Relaxed structures: NiAl3 with Pb on 2 of 24 Al sites

The cell and atoms relaxed within their starting symmetry. The learned potential PET-MAD chose the sites of any additives.

The crystal (Al22Ni8Pb2), relaxed in r2SCAN:
{"group": "P-1", "cell": {"a": 8.183, "b": 8.315, "c": 8.87, "alpha": 109.28, "beta": 108.92, "gamma": 107.19}, "sites": [["Al", "2i", 0.0086, 0.1757, 0.0549], ["Al", "2i", 0.0609, 0.7368, 0.4456], ["Al", "2i", 0.0821, 0.0737, 0.756], ["Al", "2i", 0.1313, 0.4487, 0.944], ["Al", "2i", 0.1724, 0.6657, 0.7541], ["Al", "2i", 0.2037, 0.3715, 0.4433], ["Al", "2i", 0.2697, 0.1236, 0.5539], ["Al", "2i", 0.3786, 0.0551, 0.0552], ["Al", "2i", 0.4069, 0.4196, 0.2495], ["Al", "2i", 0.4222, 0.7401, 0.5614], ["Al", "2i", 0.4732, 0.3194, 0.9451], ["Ni", "2i", 0.1444, 0.5141, 0.2477], ["Ni", "2i", 0.2232, 0.0979, 0.2521], ["Ni", "2i", 0.2894, 0.4223, 0.7516], ["Ni", "2i", 0.327, 0.9621, 0.7483], ["Pb", "2i", 0.3405, 0.8349, 0.2581]]}
